Relaxed point defects in Mo3C2 (R-3c)

Each is one defect in a periodic cell, named by the atoms that it adds and removes. Nearby atoms may have rearranged, and its site needn't be the most stable one. Unless it was free, the lattice is the bulk crystal's, which may come from another functional.

Cu in place of one Mo atom (C24CuMo35), relaxed in r2SCAN:
60
Lattice="-2.5805 -7.4494 5.0667 -7.7416 1.4899 5.0667 -7.7416 -1.4899 -5.0667" pbc="T T T"
C -7.766 -1.495 -2.646
Mo -8.662 -5.972 -1.263
Mo -11.272 -1.486 -1.268
Cu -5.916 -1.492 -1.266
Mo -8.574 -2.901 -1.231
C -10.349 -2.976 -0.113
C -5.141 -2.977 -0.121
C -10.327 -5.974 0.101
C -12.922 -1.467 0.126
C -7.771 -1.485 0.113
C -2.575 -1.476 0.103
Mo -9.491 -4.423 1.249
Mo -6.838 -2.984 1.213
Mo -6.927 0.037 1.241
Mo -9.43 -7.432 1.318
Mo -12.065 -6.009 1.271
Mo -6.928 -5.982 1.27
Mo -14.638 -4.405 1.293
Mo -4.333 -4.444 1.268
Mo -12.011 -2.974 1.264
Mo -4.325 -1.56 1.26
Mo -14.666 -1.531 1.295
Mo -9.51 -1.548 1.263
Mo -12.077 0.071 1.277
Mo -1.757 0.062 1.263
C -12.891 -4.473 2.437
C -2.567 -4.476 2.409
C -7.746 -4.433 2.415
C -10.325 -0.018 2.433
C -5.178 -0.02 2.404
C -12.924 -7.455 2.639
C -10.331 -2.986 2.619
C -5.175 -2.981 2.631
C -7.73 -7.447 2.657
C -15.469 -2.971 2.689
Mo -16.313 -7.49 3.806
Mo -11.156 -7.531 3.767
Mo -5.97 -7.464 3.773
Mo -13.735 -5.931 3.824
Mo -8.539 -5.893 3.766
Mo -3.445 -5.907 3.767
Mo -11.231 -4.454 3.808
Mo -6.076 -4.47 3.79
Mo -8.61 -3.022 3.826
Mo -3.4 -3.022 3.772
Mo -11.118 -1.482 3.832
Mo -5.997 -1.44 3.787
Mo -8.655 -0.001 3.802
Mo -13.709 -3.041 3.85
C -10.306 -5.976 4.914
C -15.507 -5.959 4.98
C -5.167 -5.948 4.966
C -7.734 -1.479 4.975
C -12.898 -4.492 5.195
C -7.726 -4.459 5.179
Mo -11.982 -5.983 6.326
Mo -6.84 -5.974 6.332
Mo -9.479 -4.532 6.31
Mo -9.402 -1.481 6.341
C -10.317 -5.971 7.698

Cu in place of one C atom (C23CuMo36), relaxed in r2SCAN:
60
Lattice="-2.5805 -7.4494 5.0667 -7.7416 1.4899 5.0667 -7.7416 -1.4899 -5.0667" pbc="T T T"
Cu -7.739 -1.482 -2.87
Mo -8.673 -5.999 -1.284
Mo -11.226 -1.53 -1.277
Mo -8.593 -3.058 -1.179
Mo -5.949 -1.433 -1.177
C -10.337 -2.986 -0.087
C -5.139 -2.994 -0.091
C -7.74 -1.49 0.04
C -10.363 -5.908 0.071
C -12.854 -1.502 0.068
C -2.598 -1.545 0.06
Mo -6.851 -3.001 1.219
Mo -9.492 -1.5 1.222
Mo -6.903 0.048 1.236
Mo -2.079 0.027 1.249
Mo -9.258 -7.141 1.261
Mo -12.064 -6.043 1.302
Mo -6.829 -5.979 1.31
Mo -14.662 -4.488 1.318
Mo -9.441 -4.408 1.268
Mo -4.327 -4.403 1.273
Mo -11.97 -2.998 1.284
Mo -14.474 -1.818 1.257
Mo -4.346 -1.521 1.273
Mo -12.111 0.036 1.308
C -12.882 -4.49 2.432
C -7.729 -4.456 2.45
C -2.583 -4.466 2.415
C -10.321 0 2.414
C -5.193 -0.007 2.444
C -10.299 -2.972 2.634
C -5.173 -2.982 2.637
C -12.967 -7.422 2.663
C -7.691 -7.419 2.667
C -15.481 -3.037 2.684
Mo -5.949 -7.487 3.767
Mo -13.739 -5.896 3.812
Mo -8.603 -5.902 3.799
Mo -3.415 -5.898 3.793
Mo -11.227 -4.474 3.784
Mo -6.087 -4.453 3.797
Mo -13.704 -3.013 3.805
Mo -8.563 -3.036 3.808
Mo -3.409 -3.008 3.773
Mo -11.171 -1.437 3.762
Mo -6.007 -1.446 3.784
Mo -8.661 -0.024 3.79
Mo -11.272 -7.412 3.892
C -5.18 -5.941 4.948
C -15.47 -5.959 4.959
C -10.317 -5.931 4.977
C -7.744 -1.518 4.958
C -12.868 -4.459 5.174
C -7.763 -4.464 5.168
Mo -11.986 -5.967 6.323
Mo -6.895 -5.936 6.37
Mo -9.497 -4.531 6.352
Mo -9.391 -1.455 6.382
C -10.33 -5.964 7.731
Mo -8.583 -6.015 8.865
